Relaxed structures: I4/mmm TiAl3(112) on C2/c YNbO4(010)

1 cell of TiAl3(112) on 1 of YNbO4(010), with [11-1] along [001]; the film is strained by +3.0% and −4.9% in the plane and +0.1% along its normal. The learned potential PET-MAD placed the film on the substrate, for up to three pairs of terminations. DFT then relaxed up to 6 Å on each side of the interface, with the rest of the substrate held and the rest of the film rigid, and the same atoms of each slab alone.

The interface (18 Al, 8 Nb, 32 O, 6 Ti and 8 Y atoms), relaxed in r2SCAN+rVV10:
72
Lattice="5.0729 0 0 0.4014 5.2699 0 0 0 48" pbc="T T F"
O 2.792 1.097 6.771
O 5.225 4.184 6.772
Nb 3.804 0.003 7.826
Y 1.469 2.636 7.761
O 2.984 4.005 8.648
O 5.032 1.264 8.653
O 2.441 1.314 9.459
O 0.501 3.956 9.459
Nb 1.268 0.001 10.234
Y 4.007 2.635 10.483
O 5.134 0.844 11.359
O 2.877 4.426 11.357
O 2.663 1.791 12.243
O 0.275 3.479 12.243
Y 3.805 0 13.141
Nb 1.469 2.635 13.382
O 0.308 1.34 14.202
O 2.63 3.93 14.202
O 2.845 1.34 14.897
O 5.166 3.93 14.897
Nb 4.005 2.635 15.717
Y 1.268 0 15.958
O 5.2 1.791 16.856
O 2.811 3.479 16.856
O 2.61 0.844 17.706
O 5.401 4.426 17.706
Y 1.469 2.635 18.604
Nb 3.805 0 18.846
O 4.965 1.296 19.665
O 3.045 3.975 19.665
O 2.429 1.296 20.36
O 0.509 3.975 20.36
Nb 1.268 0 21.18
Y 4.005 2.635 21.421
O 0.074 0.844 22.32
O 2.864 4.426 22.32
O 2.662 1.788 23.169
O 0.273 3.478 23.174
Y 3.808 0.002 24.057
Nb 1.47 2.632 24.312
O 0.242 1.383 25.142
O 2.692 3.893 25.126
O 2.762 1.298 25.82
O 5.245 3.981 25.832
Nb 3.999 2.639 26.512
Y 1.676 5.263 26.89
O 5.107 1.773 27.791
O 2.91 3.478 27.777
Al 5.116 2.173 29.665
Ti 2.596 3.621 29.744
Al 2.603 0.941 29.902
Al 5.271 4.757 29.909
Ti 0.962 0.842 32.074
Al 3.636 2.201 32.071
Al 1.191 3.476 32.113
Al 3.799 4.825 32.135
Al 4.599 0.774 34.379
Al 2.154 2.093 34.388
Ti 4.8 3.41 34.379
Al 2.372 4.725 34.371
Ti 3.153 0.775 36.664
Al 0.726 2.091 36.656
Al 3.354 3.409 36.664
Al 0.909 4.728 36.673
Al 1.737 0.706 38.918
Al 4.558 4.645 38.934
Al 4.325 2.011 38.954
Ti 1.903 3.348 38.961
Ti 0.29 0.602 41.16
Al 2.833 1.947 41.233
Al 3.118 4.643 41.223
Al 0.319 3.234 41.264

The slab of C2/c YNbO4(010) alone (8 Nb, 32 O and 8 Y atoms), relaxed in r2SCAN+rVV10:
48
Lattice="5.0729 0 0 0.4014 5.2699 0 0 0 34.56" pbc="T T F"
O 2.792 1.097 6.769
O 5.225 4.184 6.771
Nb 3.804 0.003 7.825
Y 1.469 2.636 7.76
O 2.984 4.005 8.646
O 5.032 1.264 8.652
O 2.441 1.314 9.458
O 0.501 3.956 9.458
Nb 1.268 0.001 10.233
Y 4.007 2.635 10.482
O 5.134 0.844 11.358
O 2.877 4.426 11.355
O 2.663 1.791 12.241
O 0.275 3.479 12.241
Y 3.805 0 13.139
Nb 1.469 2.635 13.381
O 0.308 1.34 14.201
O 2.63 3.93 14.201
O 2.845 1.34 14.895
O 5.166 3.93 14.895
Nb 4.005 2.635 15.715
Y 1.268 0 15.957
O 5.2 1.791 16.855
O 2.811 3.479 16.855
O 2.61 0.844 17.705
O 5.401 4.426 17.705
Y 1.469 2.635 18.603
Nb 3.805 0 18.844
O 4.965 1.296 19.664
O 3.045 3.975 19.664
O 2.429 1.296 20.359
O 0.509 3.975 20.359
Nb 1.268 0 21.179
Y 4.005 2.635 21.42
O 0.074 0.844 22.318
O 2.864 4.426 22.318
O 2.669 1.785 23.195
O 0.27 3.485 23.195
Y 3.805 0 24.079
Nb 1.469 2.635 24.325
O 0.292 1.323 25.098
O 2.648 3.946 25.098
O 2.772 1.366 25.904
O 5.24 3.902 25.904
Nb 4.006 2.634 26.72
Y 1.671 5.269 26.808
O 5.021 1.55 27.778
O 2.993 3.719 27.778

The strained slab of I4/mmm TiAl3(112) alone (18 Al and 6 Ti atoms), relaxed in r2SCAN+rVV10:
24
Lattice="5.0729 0 0 0.4014 5.2699 0 0 0 25.6" pbc="T T F"
Al 2.566 0.961 6.969
Al 5.112 2.269 7.08
Al 5.235 4.824 7.06
Ti 2.602 3.592 7.18
Ti 0.998 0.841 9.322
Al 3.625 2.171 9.358
Al 1.164 3.476 9.402
Al 3.823 4.804 9.381
Al 4.625 0.768 11.66
Al 2.18 2.087 11.668
Ti 4.825 3.404 11.66
Al 2.397 4.719 11.651
Ti 3.179 0.769 13.944
Al 0.751 2.084 13.936
Al 3.38 3.403 13.945
Al 0.935 4.721 13.953
Al 1.763 0.7 16.199
Al 4.351 2.004 16.235
Ti 1.929 3.341 16.241
Al 4.584 4.639 16.215
Ti 0.316 0.595 18.44
Al 2.859 1.94 18.513
Al 0.345 3.228 18.545
Al 3.144 4.636 18.503
